Relaxed surfaces of YB2C2 (P4/mbm)

Miller indices refer to the conventional cell with roughly a = 5.3 Å, c = 3.5 Å. A slab's termination, or an adsorbate's site, needn't be the most stable one. Unless it was free, the lattice is the bulk crystal's, which may come from another functional.

A (001) slab with Y2 beyond the crystal's formula (B24C24Y14), relaxed in r2SCAN:
62
Lattice="7.5467 0 0 0 7.5467 0 0 0 26.0348" pbc="T T F"
Y 3.773 0 7.781
Y 0 3.773 7.781
Y 3.773 3.773 7.762
C 5.631 0.642 9.422
B 1.861 0.868 9.38
C 0.642 1.916 9.422
C 3.096 1.89 9.436
B 6.679 1.861 9.38
C 5.657 3.096 9.436
C 1.89 4.45 9.436
C 6.904 5.631 9.422
B 0.868 5.685 9.38
C 4.45 5.657 9.436
B 5.685 6.679 9.38
C 1.916 6.904 9.422
B 4.622 1.869 9.455
B 1.869 2.925 9.455
B 5.678 4.622 9.455
B 2.925 5.678 9.455
Y 0 0 11.155
Y 3.773 0 11.239
Y 0 3.773 11.239
Y 3.773 3.773 11.263
C 5.664 0.66 13.017
B 1.878 0.854 13.017
C 0.66 1.883 13.017
C 3.108 1.887 13.017
B 4.63 1.884 13.017
B 6.692 1.878 13.017
B 1.884 2.916 13.017
C 5.66 3.108 13.017
C 1.887 4.438 13.017
B 5.663 4.63 13.017
B 0.854 5.669 13.017
B 2.916 5.663 13.017
C 4.438 5.66 13.017
C 6.886 5.664 13.017
B 5.669 6.692 13.017
C 1.883 6.886 13.017
Y 3.773 0 14.796
Y 0 3.773 14.796
Y 3.773 3.773 14.772
Y 0 0 14.88
C 5.631 0.642 16.612
C 0.642 1.916 16.612
C 3.096 1.89 16.599
B 4.622 1.869 16.579
B 1.869 2.925 16.579
C 5.657 3.096 16.599
C 1.89 4.45 16.599
B 5.678 4.622 16.579
C 6.904 5.631 16.612
B 2.925 5.678 16.579
C 4.45 5.657 16.599
C 1.916 6.904 16.612
B 1.861 0.868 16.655
B 6.679 1.861 16.655
B 0.868 5.685 16.655
B 5.685 6.679 16.655
Y 3.773 0 18.254
Y 0 3.773 18.254
Y 3.773 3.773 18.273

A (001) slab with B4C4 beyond the crystal's formula (B24C24Y10), relaxed in r2SCAN:
58
Lattice="7.5467 0 0 0 7.5467 0 0 0 26.0348" pbc="T T F"
Y 0 0 8.025
C 5.683 0.682 9.439
C 0.682 1.864 9.439
B 4.627 1.912 9.402
B 1.912 2.92 9.402
B 5.634 4.627 9.402
B 2.92 5.634 9.402
C 6.865 5.683 9.439
C 1.864 6.865 9.439
B 1.93 0.848 9.456
C 3.122 1.885 9.516
B 6.698 1.93 9.456
C 5.662 3.122 9.516
C 1.885 4.424 9.516
B 0.848 5.617 9.456
C 4.424 5.662 9.516
B 5.617 6.698 9.456
Y 3.773 0 11.124
Y 0 3.773 11.124
Y 3.773 3.773 11.101
Y 0 0 11.268
C 5.655 0.669 13.017
B 1.903 0.853 13.017
C 0.669 1.891 13.017
C 3.107 1.889 13.017
B 4.62 1.894 13.017
B 6.694 1.903 13.017
B 1.894 2.926 13.017
C 5.658 3.107 13.017
C 1.889 4.44 13.017
B 5.653 4.62 13.017
B 0.853 5.644 13.017
B 2.926 5.653 13.017
C 4.44 5.658 13.017
C 6.877 5.655 13.017
B 5.644 6.694 13.017
C 1.891 6.877 13.017
Y 0 0 14.767
Y 3.773 0 14.911
Y 0 3.773 14.911
Y 3.773 3.773 14.934
C 3.122 1.885 16.519
C 5.662 3.122 16.519
C 1.885 4.424 16.519
C 4.424 5.662 16.519
C 5.683 0.682 16.596
B 1.93 0.848 16.578
C 0.682 1.864 16.596
B 4.627 1.912 16.633
B 6.698 1.93 16.578
B 1.912 2.92 16.633
B 5.634 4.627 16.633
B 0.848 5.617 16.578
B 2.92 5.634 16.633
C 6.865 5.683 16.596
B 5.617 6.698 16.578
C 1.864 6.865 16.596
Y 0 0 18.01

A (001) slab with B4C4 beyond the crystal's formula (B16C16Y6), relaxed in r2SCAN:
38
Lattice="5.3363 0 0 0 5.3363 0 0 0 26.0348" pbc="T T F"
B 3.4 0.731 7.604
B 0.731 1.937 7.604
B 4.605 3.4 7.604
B 1.937 4.605 7.604
C 1.812 0.856 7.732
C 4.48 1.812 7.732
C 0.856 3.524 7.732
C 3.524 4.48 7.732
Y 0 0 9.194
Y 2.668 2.668 9.194
B 3.404 0.736 11.234
B 0.736 1.932 11.234
B 4.601 3.404 11.234
B 1.932 4.601 11.234
C 1.806 0.862 11.255
C 4.474 1.806 11.255
C 0.862 3.53 11.255
C 3.53 4.474 11.255
Y 0 0 13.017
Y 2.668 2.668 13.017
B 3.404 0.736 14.8
C 1.806 0.862 14.779
C 4.474 1.806 14.779
B 0.736 1.932 14.8
B 4.601 3.404 14.8
C 0.862 3.53 14.779
C 3.53 4.474 14.779
B 1.932 4.601 14.8
Y 0 0 16.84
Y 2.668 2.668 16.84
C 1.812 0.856 18.303
C 4.48 1.812 18.303
C 0.856 3.524 18.303
C 3.524 4.48 18.303
B 3.4 0.731 18.43
B 0.731 1.937 18.43
B 4.605 3.4 18.43
B 1.937 4.605 18.43

A (001) slab with Y2 beyond the crystal's formula (B12C12Y8), relaxed in r2SCAN:
32
Lattice="5.3363 0 0 0 5.3363 0 0 0 26.0348" pbc="T T F"
Y 0 0 7.701
Y 2.668 2.668 7.701
B 3.392 0.724 9.412
C 1.799 0.869 9.415
C 4.467 1.799 9.415
B 0.724 1.944 9.412
B 4.612 3.392 9.412
C 0.869 3.537 9.415
C 3.537 4.467 9.415
B 1.944 4.612 9.412
Y 0 0 11.248
Y 2.668 2.668 11.248
B 3.397 0.729 13.017
C 1.802 0.866 13.017
C 4.471 1.802 13.017
B 0.729 1.939 13.017
B 4.607 3.397 13.017
C 0.866 3.534 13.017
C 3.534 4.471 13.017
B 1.939 4.607 13.017
Y 0 0 14.786
Y 2.668 2.668 14.786
B 3.392 0.724 16.623
C 1.799 0.869 16.62
C 4.467 1.799 16.62
B 0.724 1.944 16.623
B 4.612 3.392 16.623
C 0.869 3.537 16.62
C 3.537 4.467 16.62
B 1.944 4.612 16.623
Y 0 0 18.334
Y 2.668 2.668 18.334
